Relaxed structures: Cmcm Sr3Sn2O7(100) on Pm-3m ScF3(100)

1 cell of Sr3Sn2O7(100) on 2 of ScF3(100), with [010] along [011]; the film is strained by −0.1% and −1.5% in the plane and +0.9% along its normal. The learned potential PET-MAD placed the film on the substrate, for up to three pairs of terminations. DFT then relaxed up to 6 Å on each side of the interface, with the rest of the substrate held and the rest of the film rigid, and the same atoms of each slab alone.

The interface (30 F, 28 O, 10 Sc, 8 Sn and 12 Sr atoms), relaxed in r2SCAN+rVV10:
88
Lattice="4.0316 4.0316 0 -4.0316 4.0316 0 0 0 51.84" pbc="T T F"
F 0.011 0.033 6.645
Sc 4.031 4.031 8.475
F 0.006 2.064 8.577
F -1.969 4.018 8.577
F 1.966 4.043 8.557
F -0.019 5.997 8.551
Sc -0.001 4.03 8.775
F 0.004 4.041 10.698
F 4.026 4.034 10.669
Sc 0 0 12.691
F 0 2.016 12.691
F -2.016 4.032 12.691
Sc 0 4.032 12.691
F 2.016 4.032 12.691
F 0 6.047 12.691
F 0 0 14.706
F 0 4.032 14.706
Sc 0 0 16.722
F 0 2.016 16.722
F -2.016 4.032 16.722
Sc 0 4.032 16.722
F 2.016 4.032 16.722
F 0 6.047 16.722
F 0 0 18.738
F 0 4.032 18.738
Sc 0 0 20.754
F 0 2.016 20.754
F -2.016 4.032 20.754
Sc 0 4.032 20.754
F 2.016 4.032 20.754
F 0 6.047 20.754
F -0.059 4.142 22.764
F 0.07 7.955 22.776
F -1.228 1.968 23.843
Sc -0.385 3.812 24.706
Sc 3.617 4.188 24.704
F 1.658 3.7 24.805
F -0.258 6.015 24.754
F -2.377 4.138 25.047
F -0.113 1.998 25.755
O 3.562 3.765 26.742
O -0.217 4.316 26.739
Sr 1.572 6.019 26.781
Sr 1.936 1.954 26.9
O 0.111 2.02 28.628
O -2.307 3.681 28.579
Sn -0.295 4.006 28.778
Sn 3.744 4.061 28.775
O 1.725 4.388 28.933
O -0.586 6.05 29.038
O -0.05 0.233 30.806
Sr 1.668 2.083 30.824
O -0.511 3.765 30.807
Sr 1.632 6.103 30.792
O 1.699 4.056 32.546
O -0.316 6.07 32.538
Sn -0.319 4.05 32.837
Sn 3.717 4.058 32.837
O -0.315 2.038 33.089
O -2.332 4.053 33.077
Sr 1.73 2.065 34.685
Sr 1.668 6.04 34.684
O 3.515 3.843 34.879
O -0.116 4.263 34.879
O 1.494 1.831 37.084
O -2.13 2.248 37.084
Sr -0.348 4.023 37.28
Sr 3.748 4.081 37.28
O 1.703 4.055 38.877
O -0.317 6.068 38.884
Sn 1.702 2.043 39.126
Sn 1.696 6.066 39.126
O -0.316 2.04 39.418
O -2.333 4.055 39.424
Sr -0.337 4.033 41.144
Sr 3.732 4.075 41.143
O 1.959 2.313 41.153
O 1.436 5.796 41.153
O -0.318 2.031 42.876
O -2.325 4.054 42.863
Sn 1.702 2.044 43.183
Sn 1.693 6.066 43.184
O 1.687 4.055 43.443
O -0.319 6.08 43.424
Sr -0.386 4.003 44.991
Sr 3.773 4.113 44.99
O 1.485 1.806 45.194
O -2.122 2.267 45.195

The strained slab of Cmcm Sr3Sn2O7(100) alone (28 O, 8 Sn and 12 Sr atoms), relaxed in r2SCAN+rVV10:
48
Lattice="4.0316 4.0316 0 -4.0316 4.0316 0 0 0 32" pbc="T T F"
O 3.56 3.819 6.777
O -0.09 4.207 6.779
Sr 1.61 2.248 6.946
Sr 1.485 6.155 6.944
O -0.725 2.061 8.6
O -2.357 4.462 8.61
Sn -0.355 4.076 8.799
Sn 3.691 4.091 8.797
O 1.672 3.719 9.055
O 0.017 6.095 9.056
O -0.119 0.323 10.831
O -0.613 3.849 10.833
Sr 1.756 1.993 10.854
Sr 1.74 6.011 10.851
O 1.699 4.056 12.574
O -0.316 6.07 12.566
Sn -0.319 4.05 12.865
Sn 3.717 4.058 12.865
O -0.315 2.038 13.116
O -2.332 4.053 13.105
Sr 1.73 2.065 14.713
Sr 1.668 6.04 14.712
O 3.515 3.843 14.907
O -0.116 4.263 14.907
O 1.494 1.831 17.112
O -2.13 2.248 17.111
Sr -0.348 4.023 17.308
Sr 3.748 4.081 17.308
O 1.703 4.055 18.904
O -0.317 6.068 18.912
Sn 1.702 2.043 19.154
Sn 1.696 6.066 19.154
O -0.316 2.04 19.446
O -2.333 4.055 19.452
O 1.959 2.313 21.18
Sr -0.337 4.033 21.172
Sr 3.732 4.075 21.171
O 1.436 5.796 21.181
O -0.318 2.031 22.903
O -2.325 4.054 22.89
Sn 1.702 2.044 23.211
Sn 1.693 6.066 23.211
O 1.687 4.055 23.471
O -0.319 6.08 23.452
Sr -0.386 4.003 25.019
Sr 3.773 4.113 25.018
O 1.485 1.806 25.222
O -2.122 2.267 25.223
